Relaxed structures: Fd-3m HfW2(100) on Fm-3m PaN(100)

2 cells of HfW2(100) on 5 of PaN(100), with [010] along [01-3]; the film is strained by +3.2% and +3.2% in the plane and −2.8% along its normal. The learned potential PET-MAD placed the film on the substrate, for up to three pairs of terminations. DFT then relaxed up to 6 Å on each side of the interface, with the rest of the substrate held and the rest of the film rigid, and the same atoms of each slab alone.

The interface (14 Hf, 25 N, 25 Pa and 28 W atoms), relaxed in r2SCAN+rVV10:
92
Lattice="3.4898 6.9796 0 -6.9796 3.4898 0 0 0 38.4" pbc="T T F"
N -1.776 1.745 7.424
N -5.266 5.235 7.424
N -1.776 5.235 7.424
N 1.714 5.235 7.424
N -1.776 8.725 7.424
Pa -3.498 3.482 7.501
Pa -0.008 3.482 7.501
Pa -3.498 6.972 7.501
Pa -0.008 6.972 7.501
Pa 3.482 6.972 7.501
N -3.5 3.489 9.792
N -0.011 3.489 9.792
N -3.5 6.979 9.792
N -0.011 6.979 9.792
N 3.479 6.979 9.792
Pa -1.746 1.738 9.884
Pa -5.236 5.227 9.884
Pa -1.747 5.227 9.884
Pa 1.743 5.227 9.884
Pa -1.747 8.717 9.884
Pa 0 0 12.334
N -1.745 1.745 12.334
Pa -3.49 3.49 12.334
Pa 0 3.49 12.334
N -5.235 5.235 12.334
N -1.745 5.235 12.334
N 1.745 5.235 12.334
Pa -3.49 6.98 12.334
Pa 0 6.98 12.334
N -1.745 8.725 12.334
Pa -5.239 5.226 14.717
N -0.005 0.002 14.844
Pa -1.78 1.746 14.796
N -3.494 3.482 14.815
N -0.004 3.486 14.791
Pa -1.744 5.246 14.785
Pa 1.748 5.254 14.794
N -3.502 6.995 14.753
Pa -1.731 8.715 14.8
N 0.007 6.989 14.877
N -5.256 5.173 17.002
N -1.84 1.742 17.175
Pa -0.033 3.543 17.161
Pa -3.456 6.914 17.165
N -1.686 8.716 17.165
Pa 0.029 0.067 17.276
Pa -3.567 3.581 17.294
N 1.835 5.284 17.292
N -1.79 5.303 17.381
Pa 0.029 6.901 17.436
W -2.126 2.107 19.234
W -4.394 8.114 19.286
W -1.804 8.638 19.273
W 0.127 3.292 19.631
Hf -2.001 5.533 20.094
Hf -0.272 0.291 20.444
W -4.154 3.317 20.989
W -4.96 5.945 21.114
W 0.092 7.734 21.088
W 1.014 5.143 21.225
Hf -1.149 2.947 22.106
Hf -2.89 8.149 22.067
W -3.298 5.098 22.923
W -5.897 4.232 22.983
W -0.737 5.984 22.977
W 1.886 6.857 23.003
Hf -3.762 2.066 23.889
Hf 1.484 3.781 23.916
W -0.699 1.62 24.809
W -1.571 4.237 24.808
W -2.444 6.855 24.809
W -3.316 9.472 24.808
Hf -4.625 4.674 25.727
Hf 0.61 6.419 25.727
W -2.441 2.495 26.652
W 0.171 3.366 26.651
W -4.186 7.729 26.652
W -1.573 8.601 26.651
Hf -0.262 0.311 27.579
Hf -2.007 5.546 27.579
W -4.188 3.369 28.483
W 1.046 5.113 28.483
W -5.059 5.983 28.486
W 0.176 7.728 28.486
Hf -1.131 2.929 29.389
Hf -2.876 8.164 29.389
W -5.964 4.233 30.24
W -3.286 5.127 30.241
W -0.729 5.978 30.24
W 1.949 6.872 30.241
Hf -3.755 2.065 30.962
Hf 1.48 3.81 30.962

The strained slab of Fd-3m HfW2(100) alone (14 Hf and 28 W atoms), relaxed in r2SCAN+rVV10:
42
Lattice="3.4898 6.9796 0 -6.9796 3.4898 0 0 0 25.6" pbc="T T F"
W -2.352 2.558 7.09
W 0.013 3.332 7.092
W -4.1 7.777 7.094
W -1.719 8.586 7.095
Hf -0.292 0.326 7.89
Hf -2.034 5.568 7.891
W -4.215 3.375 8.733
W 1.018 5.12 8.733
W -5.094 6.009 8.733
W 0.143 7.75 8.733
Hf -1.165 2.946 9.7
Hf -2.909 8.181 9.699
W -5.961 4.256 10.582
W -3.35 5.126 10.581
W -0.727 6.001 10.582
W 1.886 6.871 10.581
Hf -3.782 2.074 11.526
Hf 1.451 3.818 11.524
W -0.729 1.637 12.422
W -1.602 4.254 12.42
W -2.474 6.872 12.422
W -3.347 9.489 12.42
Hf -4.656 4.691 13.339
Hf 0.579 6.435 13.339
W -2.471 2.511 14.265
W 0.141 3.383 14.263
W -4.216 7.746 14.265
W -1.604 8.617 14.263
Hf -0.293 0.328 15.191
Hf -2.038 5.563 15.191
W -4.219 3.385 16.096
W 1.016 5.13 16.096
W -5.09 6 16.098
W 0.145 7.745 16.098
Hf -1.162 2.946 17
Hf -2.907 8.18 17
W -5.995 4.25 17.852
W -3.317 5.144 17.853
W -0.76 5.995 17.852
W 1.918 6.889 17.853
Hf -3.785 2.082 18.574
Hf 1.45 3.827 18.574

The interface (14 Hf, 25 N, 25 Pa and 28 W atoms), relaxed in r2SCAN+rVV10:
92
Lattice="3.4898 6.9796 0 -6.9796 3.4898 0 0 0 38.4" pbc="T T F"
N -1.776 1.745 7.507
N -5.266 5.235 7.507
N -1.776 5.235 7.507
N 1.714 5.235 7.507
N -1.776 8.725 7.507
Pa -3.498 3.482 7.583
Pa -0.008 3.482 7.583
Pa -3.498 6.972 7.583
Pa -0.008 6.972 7.583
Pa 3.482 6.972 7.583
N -3.5 3.489 9.874
N -0.011 3.489 9.874
N -3.5 6.979 9.874
N -0.011 6.979 9.874
N 3.479 6.979 9.874
Pa -1.746 1.738 9.966
Pa -5.236 5.227 9.966
Pa -1.747 5.227 9.966
Pa 1.743 5.227 9.966
Pa -1.747 8.717 9.966
Pa 0 0 12.417
N -1.745 1.745 12.417
Pa -3.49 3.49 12.417
Pa 0 3.49 12.417
N -5.235 5.235 12.417
N -1.745 5.235 12.417
N 1.745 5.235 12.417
Pa -3.49 6.98 12.417
Pa 0 6.98 12.417
N -1.745 8.725 12.417
Pa 1.745 5.237 14.814
Pa -1.757 1.753 14.879
N -3.49 3.492 14.933
N -0.003 3.498 14.852
Pa -5.222 5.23 14.88
Pa -1.755 5.234 14.869
N -3.476 6.981 14.927
N -0.014 6.982 14.927
Pa -1.736 8.729 14.87
N -3.487 10.467 14.854
N 1.744 5.24 17.099
Pa -0.07 0.049 17.24
Pa 0.067 3.447 17.237
N -1.7 5.187 17.233
N -1.793 8.779 17.231
N -1.781 1.738 17.39
Pa -3.49 3.494 17.438
N -5.202 5.248 17.39
Pa 0.032 6.948 17.401
Pa -3.528 7.02 17.401
Hf -1.164 4.664 19.34
Hf -2.321 9.3 19.338
W -1.461 1.499 19.584
W -5.522 5.492 19.585
W -3.19 6.499 20.12
W -0.299 7.467 20.121
Hf 1.746 5.239 20.752
Hf -3.49 3.495 20.957
W -0.395 3 21.648
W -6.587 3.988 21.644
W -1.299 5.679 21.861
W -2.193 8.289 21.861
Hf -4.411 6.113 22.663
Hf 0.92 7.857 22.664
W -4.815 3.087 23.588
W -2.166 3.903 23.589
W 0.46 4.773 23.563
W -3.95 9.197 23.564
Hf 0.001 1.751 24.499
Hf -1.744 6.985 24.499
W -3.053 2.187 25.417
W -3.925 4.805 25.419
W 1.309 6.549 25.419
W -4.798 7.422 25.417
Hf -0.871 4.369 26.356
Hf -2.616 9.603 26.356
W -1.306 1.316 27.28
W -5.674 5.676 27.272
W -3.051 6.551 27.28
W -0.439 7.421 27.272
Hf -3.48 3.497 28.183
Hf 1.754 5.242 28.183
W -0.427 3.058 29.132
W -6.538 3.934 29.137
W -1.303 5.679 29.137
W -2.172 8.293 29.132
Hf -4.391 6.101 29.926
Hf 0.843 7.846 29.926
W -4.614 3.124 30.748
W 0.621 4.869 30.748
W -2.239 3.925 30.837
W -3.984 9.16 30.837

The strained slab of Fd-3m HfW2(100) alone (14 Hf and 28 W atoms), relaxed in r2SCAN+rVV10:
42
Lattice="3.4898 6.9796 0 -6.9796 3.4898 0 0 0 25.6" pbc="T T F"
Hf -0.892 4.377 7.032
Hf -2.643 9.626 7.03
W -1.38 1.312 7.791
W -5.642 5.708 7.797
W -3.121 6.55 7.786
W -0.415 7.454 7.789
Hf -3.51 3.51 8.632
Hf 1.724 5.256 8.632
W -0.458 3.072 9.471
W -6.566 3.948 9.472
W -1.332 5.695 9.479
W -2.202 8.306 9.479
Hf -4.384 6.128 10.41
Hf 0.851 7.873 10.41
W -4.832 3.066 11.341
W -2.191 3.955 11.343
W 0.4 4.819 11.341
W -3.933 9.182 11.344
Hf -0.022 1.765 12.244
Hf -1.767 7 12.244
W -3.075 2.201 13.162
W -3.948 4.819 13.164
W 1.287 6.564 13.164
W -4.82 7.436 13.162
Hf -0.893 4.383 14.101
Hf -2.638 9.618 14.101
W -1.329 1.33 15.025
W -5.697 5.69 15.017
W -3.074 6.565 15.025
W -0.462 7.435 15.017
Hf -3.503 3.512 15.928
Hf 1.732 5.256 15.928
W -0.449 3.073 16.877
W -6.56 3.948 16.882
W -1.325 5.693 16.882
W -2.194 8.307 16.877
Hf -4.414 6.116 17.671
Hf 0.821 7.861 17.671
W -4.636 3.139 18.493
W 0.599 4.884 18.493
W -2.261 3.94 18.582
W -4.006 9.175 18.582
